Relaxed structures: amorphous C at 3.219 g/cm³

A learned potential made each cell by melting and quenching, and DFT then relaxed it at 0 K.

A cell of the glass, at a fixed density (C100), relaxed in r2SCAN+rVV10:
100
Lattice="8.5252 0 0 0 8.5252 0 0 0 8.5252" pbc="T T T"
C 4.121 4.257 0.354
C 1.819 5.226 0.418
C 5.636 1.882 0.534
C 4.634 5.826 0.597
C 4.113 8.247 0.634
C 8.055 3.263 0.681
C 2.372 6.582 0.694
C 1.367 7.491 0.71
C 6.908 8.418 0.716
C 1.568 0.383 0.842
C 3.018 0.736 0.815
C 3.239 2.05 0.882
C 0.383 5.416 0.896
C 0.142 6.844 0.865
C 7.91 1.019 0.972
C 1.994 2.826 0.972
C 4.557 2.84 1.028
C 5.471 0.371 1.121
C 7 2.218 1.075
C 2.644 4.195 1.075
C 3.75 6.845 1.189
C 5.887 5.436 1.317
C 7.465 7.29 1.392
C 0.619 1.001 1.921
C 1.101 2.452 2.187
C 8.505 3.496 2.156
C 6.606 6.447 2.187
C 0.275 4.956 2.314
C 5.13 3.056 2.425
C 6.488 2.375 2.52
C 5.397 0.208 2.637
C 2.835 4.435 2.642
C 5.399 4.516 2.697
C 4.046 6.691 2.664
C 4.099 0.882 3.131
C 1.577 5.225 3.101
C 4.051 5.23 3.077
C 7.55 5.621 3.064
C 5.417 7.24 3.055
C 7.422 3.249 3.235
C 1.726 6.725 3.191
C 0.555 0.36 3.266
C 6.471 1.067 3.311
C 0.532 7.421 3.347
C 2.918 7.39 3.284
C 4.198 2.359 3.359
C 1.703 2.404 3.533
C 2.984 0.222 3.56
C 2.958 3.114 3.622
C 6.714 4.545 3.686
C 7.891 0.885 3.908
C 1.759 0.957 4.03
C 8.084 6.562 4.065
C 8.04 2.501 4.381
C 1.332 4.786 4.522
C 3.861 5.325 4.521
C 5.834 1.261 4.63
C 4.794 2.084 4.644
C 0.857 3.155 4.579
C 5.568 7.061 4.563
C 6.993 7.173 4.996
C 0.445 5.883 5.1
C 7.672 0.071 5.172
C 2.711 4.733 5.247
C 2.924 3.269 5.284
C 4.697 6.066 5.257
C 6.802 4.711 5.383
C 1.515 1.036 5.603
C 7.233 2.428 5.595
C 6.749 1.04 5.732
C 4.143 2.589 5.826
C 1.549 2.66 5.803
C 1.092 7.068 5.782
C 8.09 5.224 6.028
C 0.409 8.478 5.981
C 6.504 3.446 6.057
C 6.938 6.115 6.152
C 2.665 0.601 6.365
C 3.805 1.307 6.384
C 2.242 6.812 6.433
C 2.741 5.434 6.574
C 4.346 5.575 6.745
C 5.313 3.094 6.835
C 2.943 7.884 6.91
C 6.235 0.66 6.995
C 4.787 0.6 7.078
C 1.127 3.346 7.151
C 0.222 4.572 7.165
C 8.472 0.027 7.393
C 4.874 4.313 7.543
C 1.721 4.758 7.489
C 6.426 6.505 7.518
C 5.583 1.792 7.651
C 4.901 6.546 7.715
C 4.206 7.902 7.677
C 7.047 8.134 7.745
C 0.46 1.037 8.383
C 0.822 2.578 8.416
C 7.955 4.592 8.497
C 6.591 5.191 8.454

A cell of the glass, at a fixed density (C100), relaxed in r2SCAN+rVV10:
100
Lattice="8.5252 0 0 0 8.5252 0 0 0 8.5252" pbc="T T T"
C 4.698 0.583 0.051
C 5.253 3.461 0.084
C 8.295 3.191 0.249
C 3.755 3.535 0.428
C 7.604 5.759 0.417
C 0.008 1.67 0.512
C 1.332 3.882 0.489
C 7.161 0.905 0.696
C 4.748 5.736 0.742
C 1.314 6.657 0.744
C 2.625 7.374 0.674
C 6.84 6.989 0.785
C 3.117 2.304 1.025
C 1.456 5.157 1.302
C 7.606 8.031 1.281
C 5.93 3.127 1.435
C 3.976 4.615 1.524
C 4.884 0.644 1.565
C 1.776 2.85 1.611
C 7.409 3.527 1.562
C 5.638 6.629 1.565
C 6.148 1.474 1.696
C 7.593 5.012 1.814
C 0.504 7.645 1.815
C 0.602 1.814 1.881
C 3.152 7.585 2.11
C 3.73 1.536 2.157
C 2.679 5.011 2.196
C 4.744 7.746 2.19
C 0.428 5.176 2.382
C 1.073 0.478 2.509
C 4.923 3.84 2.513
C 2.674 0.429 2.714
C 7.889 2.548 2.666
C 6.535 5.702 2.755
C 2.131 3.726 2.932
C 2.522 6.397 2.878
C 0.814 6.522 2.88
C 6.69 1.576 3.055
C 4.261 2.617 3.239
C 0.825 4.22 3.54
C 5.527 4.906 3.488
C 5.137 7.789 3.681
C 6.651 7.802 3.734
C 0.335 0.491 3.913
C 8.396 3.085 3.92
C 7.323 0.509 3.969
C 5.346 1.813 3.977
C 3.002 3.081 4.016
C 7.22 6.5 4.066
C 3.005 0.525 4.232
C 0.264 6.511 4.239
C 3.043 6.506 4.25
C 4.565 0.514 4.302
C 4.555 6.521 4.354
C 0.668 1.813 4.62
C 2.287 1.851 4.726
C 0.816 7.829 4.739
C 1.032 5.078 4.761
C 2.39 7.78 4.799
C 6.07 4.52 4.851
C 7.183 3.419 4.969
C 2.488 5.428 5.098
C 6.148 2.26 5.209
C 3.249 4.087 5.234
C 6.553 5.888 5.357
C 7.02 1.072 5.521
C 4.769 4.093 5.808
C 5.183 6.458 5.786
C 8.374 1.721 5.983
C 0.82 4.267 6.138
C 2.525 2.141 6.153
C 0.726 7.919 6.243
C 5.331 2.786 6.296
C 8.098 3.296 6.26
C 2.237 7.545 6.267
C 2.325 3.552 6.452
C 2.284 6.055 6.501
C 6.216 0.309 6.599
C 7.249 6.025 6.645
C 5.375 7.729 6.616
C 4.652 5.236 6.8
C 0.498 0.719 6.87
C 8.494 6.733 6.874
C 3.179 1.34 6.975
C 0.93 5.552 6.979
C 3.039 8.384 7.111
C 3.283 5.532 7.451
C 5.982 2.643 7.601
C 7.409 3.53 7.578
C 4.352 7.837 7.712
C 6.918 5.07 7.79
C 6.076 1.096 7.919
C 2.696 4.077 7.923
C 5.456 4.938 8.109
C 0.897 0.81 8.153
C 0.383 6.229 8.217
C 2.298 0.143 8.428
C 3.292 1.323 8.453
C 3.746 6.6 8.464

A cell of the glass, at a fixed density (C100), relaxed in r2SCAN+rVV10:
100
Lattice="8.5252 0 0 0 8.5252 0 0 0 8.5252" pbc="T T T"
C 2.002 2.37 0.173
C 7.366 3.83 0.341
C 1.571 4.782 0.733
C 0.427 5.803 0.732
C 8.292 8.433 0.705
C 2.619 5.802 0.755
C 7.103 2.299 0.875
C 5.546 1.778 1.03
C 4.493 7.02 0.976
C 5.87 7.601 1.017
C 1.249 8.289 1.091
C 5.274 4.823 1.375
C 3.949 8.372 1.384
C 7.786 4.887 1.464
C 1.437 6.723 1.46
C 5.357 0.39 1.569
C 3.975 5.775 1.555
C 2.196 2.122 1.673
C 1.396 4.131 1.973
C 1.866 0.769 2.237
C 7.556 2.023 2.208
C 4.983 2.485 2.172
C 6.522 5.533 2.183
C 6.603 7.059 2.186
C 7.788 7.976 2.185
C 5.037 3.765 2.36
C 0.12 4.111 2.394
C 2.268 3.197 2.558
C 3.093 8.5 2.615
C 7.248 0.745 2.884
C 5.794 0.494 3.003
C 8.201 2.871 2.968
C 1.392 6.605 2.967
C 3.695 6.021 3.077
C 0.19 7.424 3.328
C 4.937 1.672 3.433
C 2.702 7.154 3.395
C 5.83 7.609 3.521
C 3.739 0.85 3.645
C 1.391 1.148 3.787
C 4.962 4.133 3.81
C 0.73 5.439 3.818
C 5.95 5.362 3.788
C 4.888 6.502 3.788
C 2.52 3.707 4.069
C 3.575 4.794 4.065
C 8.216 6.234 4.106
C 0.164 2.14 4.152
C 0.524 0.015 4.256
C 7.84 0.865 4.275
C 2.704 1.414 4.512
C 4.899 2.767 4.611
C 1.178 4.323 4.732
C 6.991 5.973 4.863
C 2.979 7.504 4.935
C 3.579 0.34 5.009
C 3.23 2.71 4.968
C 6.419 7.48 5.015
C 0.147 3.175 5.192
C 4.208 6.703 5.162
C 7.122 0.26 5.471
C 3.748 5.391 5.575
C 0.775 8.15 5.629
C 7.249 3.443 5.789
C 5.984 2.57 5.863
C 1.853 7.517 6
C 5.191 7.458 5.958
C 4.645 0.405 6.118
C 1.296 4.92 6.096
C 6.075 1.07 6.156
C 7.159 5.055 6.154
C 8.246 0.055 6.539
C 3.066 2.999 6.472
C 4.696 4.78 6.461
C 2.627 5.368 6.612
C 8.352 2.823 6.656
C 4.297 3.628 6.93
C 2.132 4.043 6.919
C -0.001 5.185 6.915
C 5.909 5.329 7.121
C 0.08 1.415 7.267
C 5.457 6.865 7.294
C 2.834 1.877 7.378
C 4.014 0.988 7.528
C 5.426 3.002 7.475
C 1.724 7.192 7.472
C 6.331 0.777 7.695
C 1.533 1.278 7.767
C 8.523 3.843 7.759
C 2.834 6.269 7.825
C 0.273 6.407 7.839
C 7.914 7.622 7.884
C 5.214 1.69 8.134
C 4.103 7.058 8.057
C 6.393 7.748 8.075
C 1.466 3.723 8.221
C 6.016 4.269 8.322
C 1.969 8.45 8.321
C 3.501 8.46 8.421
C 7.65 1.227 8.472

A cell of the glass, at a fixed density (C100), relaxed in r2SCAN+rVV10:
100
Lattice="8.5252 0 0 0 8.5252 0 0 0 8.5252" pbc="T T T"
C 7.46 3.152 0.044
C 5.373 5.012 0.015
C 0.154 8.024 0.183
C 2.329 4.999 0.297
C 6.228 1.16 0.427
C 2.333 6.563 0.39
C 5.994 8.145 0.359
C 2.175 2.616 0.51
C 7.72 1.8 0.579
C 4.441 3.849 0.612
C 1.195 4.046 0.558
C 7.507 6.018 0.688
C 7.33 7.537 0.806
C 3.889 6.724 0.902
C 6.33 5.25 1.169
C 1.166 7.074 1.241
C 6.762 3.839 1.264
C 3.294 4.489 1.398
C 4.86 7.88 1.464
C 5.414 3.144 1.612
C 0.151 5.944 1.72
C 5.681 1.641 1.759
C 0.595 4.477 1.881
C 2.196 2.234 1.992
C 8.026 2.237 2.062
C 3.695 5.681 2.085
C 4.573 0.74 2.152
C 7.864 3.69 2.212
C 7.188 7.657 2.373
C 0.818 1.736 2.465
C 2.707 3.587 2.546
C 1.869 7.386 2.503
C 5.878 5.757 2.589
C 5.681 7.274 2.604
C 3.394 1.418 2.756
C 6.831 1.677 2.869
C 2.771 6.483 2.888
C 5.021 3.536 3.03
C 1.559 4.338 3.004
C 8.003 6.459 3.032
C 4.709 5.082 3.112
C 7.542 0.329 3.233
C 0.509 0.662 3.17
C 3.748 2.837 3.403
C 7.367 4.027 3.568
C 6.949 5.489 3.551
C 1.574 8.304 3.6
C 6.221 3.077 3.834
C 2.817 0.567 3.93
C 5.187 7.9 3.896
C 3.244 6.617 4.246
C 1.135 4.504 4.273
C 8.448 6.962 4.435
C 4.207 5.565 4.453
C 3.83 8.054 4.48
C 8.405 3.959 4.576
C 7.452 8.108 4.57
C 1.198 7.501 4.849
C 3.502 2.558 4.864
C 2.438 1.547 5.016
C 6.634 5.847 5.04
C 6.116 7.479 4.995
C 5.878 3.24 5.323
C 2.233 6.486 5.295
C 1.841 5.015 5.395
C 8.054 0.427 5.522
C 7.934 6.187 5.565
C 4.539 5.286 5.72
C 4.508 2.649 5.758
C 8.261 3.419 5.767
C 1.472 1.194 5.933
C 5.88 4.778 5.862
C 0.785 8.41 5.987
C 7.159 1.299 6.092
C 7.063 2.747 6.134
C 3.971 8.116 6.087
C 5.51 7.986 6.366
C 1.886 4.27 6.512
C 3.008 6.923 6.529
C 6.03 0.829 6.598
C 0.724 3.375 6.833
C 8.334 6.29 6.845
C 3.524 0.723 7.03
C 3.807 5.719 6.953
C 0.999 1.898 7.093
C 4.189 2.107 7.188
C 0.677 7.457 7.302
C 6.297 4.606 7.359
C 6.537 3.097 7.463
C 2.904 4.535 7.514
C 5.611 1.817 7.67
C 2.16 7.391 7.671
C 5.558 7.358 7.7
C 7.759 5.33 7.824
C 2.614 0.323 7.937
C 3.501 3.154 8.143
C 0.087 4.009 8.089
C 4.659 6.238 8.122
C 1.676 1.45 8.325
C 0.288 1.008 8.489

A cell of the glass, at a fixed density (C100), relaxed in r2SCAN+rVV10:
100
Lattice="8.5252 0 0 0 8.5252 0 0 0 8.5252" pbc="T T T"
C 2.384 5.885 0.305
C 5.079 1.802 0.441
C 7.066 4.608 0.371
C 0.442 7.828 0.437
C 5.228 0.25 0.508
C 2.805 3.332 0.472
C 7.37 1.327 0.693
C 1.633 2.318 0.787
C 0.011 4.35 0.765
C 4.099 5.924 0.753
C 7.934 6.778 0.859
C 4.706 4.55 1.011
C 2.894 8.372 1.08
C 6.434 0.319 1.384
C 1.988 0.995 1.589
C 0.459 3.073 1.553
C 6.173 4.52 1.622
C 0.218 5.633 1.626
C 1.728 5.923 1.626
C 4.267 8.152 1.587
C 3.474 3.887 1.71
C 7.785 2.174 1.832
C 0.926 8.314 1.76
C 7.081 7.613 1.889
C 5.207 2.193 2.01
C 4.497 6.705 1.961
C 2.021 7.398 1.983
C 6.449 3.116 2.238
C 2.654 5.017 2.494
C 3.753 2.659 2.605
C 5.751 0.984 2.686
C 5.955 6.796 2.671
C 8.31 8.219 2.735
C 6.526 5.468 2.848
C 2.486 1.441 2.919
C 0.83 3.327 3.012
C 8.048 5.483 3.013
C 4.622 0.092 3.071
C 8.137 1.188 3.115
C 3.478 6.142 3.137
C 2.54 7.398 3.359
C 1.87 4.274 3.457
C 1.09 1.911 3.622
C 3.262 0.306 3.683
C 6.822 3.463 3.679
C 8.227 4.061 3.697
C 6.747 1.125 3.876
C 4.185 3.105 3.901
C 0.057 7.202 3.929
C 5.43 7.558 3.99
C 6.097 4.668 4.112
C 4.67 4.375 4.259
C 1.47 7.14 4.328
C 3.872 5.584 4.512
C 6.479 2.388 4.618
C 1.623 4.609 4.729
C 6.437 8.429 4.805
C 4.944 2.466 4.893
C 1.186 1.827 5.102
C 0.27 4.15 5.11
C 4.639 6.708 5.133
C 7.737 7.686 5.073
C 3.315 0.44 5.207
C 6.493 5.036 5.55
C 2.621 5.327 5.479
C 2.037 6.77 5.652
C 2.067 1.04 5.757
C 0.281 2.769 5.806
C 3.49 7.545 5.847
C 4.418 1.406 5.857
C 7.246 2.525 5.894
C 7.88 4.908 6.04
C 5.493 5.913 6.203
C 5.691 0.57 6.268
C 8.325 7.855 6.284
C 6.866 3.856 6.477
C 3.065 4.648 6.731
C 6.796 1.415 6.835
C 0.909 6.873 6.766
C 3.583 2.014 7.006
C 7.832 0.357 7.126
C 4.427 5.056 7.105
C 2.325 1.145 7.237
C 0.695 3.021 7.223
C 8.503 5.611 7.172
C 3.889 7.611 7.328
C 5.927 6.686 7.514
C 5.321 8.163 7.497
C 1.309 2.03 7.907
C 6.402 3.644 7.917
C 0.726 4.392 7.903
C 4.5 6.313 7.955
C 2.707 8.258 8.05
C 4.918 3.966 8.095
C 2.244 4.573 8.059
C 1.589 7.234 8.071
C 6.453 2.099 8.229
C 4.051 2.697 8.209
C 7.264 6.036 8.209
C 8.247 0.445 8.383
